Relaxed crystal structures

Nd2Ti3O8Cl2 (Pbcn), relaxed in r2SCAN+rVV10:
{"group": "Pbcn", "cell": {"a": 14.678, "b": 11.531, "c": 5.027}, "sites": [["Nd", "8d", 0.1604, 0.1364, 0.022], ["Ti", "4c", 0, 0.5914, 0.25], ["Ti", "8d", 0.1637, 0.4223, 0.1294], ["O", "8d", 0.0771, 0.4545, 0.4375], ["O", "8d", 0.0815, 0.3177, 0.9267], ["O", "8d", 0.2218, 0.2975, 0.2503], ["O", "8d", 0.2391, 0.4693, 0.8292], ["Cl", "8d", 0.0739, 0.1055, 0.5159]]}

Nd2Hf3O8Cl2 (Pbcn), relaxed in r2SCAN+rVV10:
{"group": "Pbcn", "cell": {"a": 15.455, "b": 11.782, "c": 5.208}, "sites": [["Nd", "8d", 0.1651, 0.1329, 0.0456], ["Hf", "4c", 0, 0.6004, 0.25], ["Hf", "8d", 0.166, 0.4147, 0.1402], ["O", "8d", 0.0769, 0.4579, 0.4429], ["O", "8d", 0.0837, 0.3065, 0.9448], ["O", "8d", 0.2259, 0.2873, 0.286], ["O", "8d", 0.2412, 0.4715, 0.8433], ["Cl", "8d", 0.0816, 0.0996, 0.5372]]}

La2Ti3O8I2 (Pbcn), relaxed in r2SCAN+rVV10:
{"group": "Pbcn", "cell": {"a": 16.278, "b": 12.094, "c": 5.141}, "sites": [["La", "8d", 0.1955, 0.1314, 0.0306], ["Ti", "4c", 0, 0.5857, 0.25], ["Ti", "8d", 0.1463, 0.423, 0.1159], ["O", "8d", 0.071, 0.4547, 0.4361], ["O", "8d", 0.0747, 0.3301, 0.9245], ["O", "8d", 0.2106, 0.3077, 0.2221], ["O", "8d", 0.2159, 0.4711, 0.8292], ["I", "8d", 0.0834, 0.1155, 0.5229]]}

Nd2Zr3O8Cl2 (Pbcn), relaxed in r2SCAN+rVV10:
{"group": "Pbcn", "cell": {"a": 15.478, "b": 11.794, "c": 5.242}, "sites": [["Nd", "8d", 0.1644, 0.1315, 0.0485], ["Zr", "4c", 0, 0.6021, 0.25], ["Zr", "8d", 0.1672, 0.4136, 0.1421], ["O", "8d", 0.0777, 0.4586, 0.4449], ["O", "8d", 0.084, 0.3048, 0.947], ["O", "8d", 0.2267, 0.2856, 0.2897], ["O", "8d", 0.2438, 0.4735, 0.8475], ["Cl", "8d", 0.0807, 0.1002, 0.5376]]}

Nd2Zr3O8Br2 (Pbcn), relaxed in r2SCAN+rVV10:
{"group": "Pbcn", "cell": {"a": 15.773, "b": 11.826, "c": 5.309}, "sites": [["Nd", "8d", 0.1706, 0.1336, 0.0382], ["Zr", "4c", 0, 0.6025, 0.25], ["Zr", "8d", 0.1639, 0.4159, 0.1384], ["O", "8d", 0.0762, 0.4579, 0.4438], ["O", "8d", 0.085, 0.3069, 0.9406], ["O", "8d", 0.2256, 0.2878, 0.2741], ["O", "8d", 0.2396, 0.4728, 0.8439], ["Br", "8d", 0.0794, 0.1071, 0.5269]]}

Nd2Ti3O8Br2 (Pbcn), relaxed in r2SCAN+rVV10:
{"group": "Pbcn", "cell": {"a": 15.085, "b": 11.561, "c": 5.09}, "sites": [["Nd", "8d", 0.1695, 0.1368, 0.0152], ["Ti", "4c", 0, 0.5917, 0.25], ["Ti", "8d", 0.1593, 0.4235, 0.1233], ["O", "8d", 0.0752, 0.4543, 0.4366], ["O", "8d", 0.081, 0.3188, 0.9235], ["O", "8d", 0.219, 0.2998, 0.2406], ["O", "8d", 0.2329, 0.4688, 0.8251], ["Br", "8d", 0.0759, 0.1104, 0.511]]}

Nd2Ti3O8I2 (Pbcn), relaxed in r2SCAN+rVV10:
{"group": "Pbcn", "cell": {"a": 16.16, "b": 11.881, "c": 5.11}, "sites": [["Nd", "8d", 0.195, 0.1288, 0.028], ["Ti", "4c", 0, 0.5872, 0.25], ["Ti", "8d", 0.1475, 0.4206, 0.1183], ["O", "8d", 0.0715, 0.4539, 0.4358], ["O", "8d", 0.0751, 0.3268, 0.9258], ["O", "8d", 0.2118, 0.3041, 0.2259], ["O", "8d", 0.2179, 0.4705, 0.8286], ["I", "8d", 0.0847, 0.1153, 0.5219]]}

Nd2Ti3O8I2 (Pbcn), relaxed in PBEsol:
{"group": "Pbcn", "cell": {"a": 16.195, "b": 11.907, "c": 5.081}, "sites": [["Nd", "8d", 0.1976, 0.1272, 0.0356], ["Ti", "4c", 0, 0.5863, 0.25], ["Ti", "8d", 0.1465, 0.4197, 0.1214], ["O", "8d", 0.0711, 0.4538, 0.4358], ["O", "8d", 0.0748, 0.3275, 0.9252], ["O", "8d", 0.2107, 0.3036, 0.2309], ["O", "8d", 0.2172, 0.4715, 0.8341], ["I", "8d", 0.0867, 0.1113, 0.5311]]}
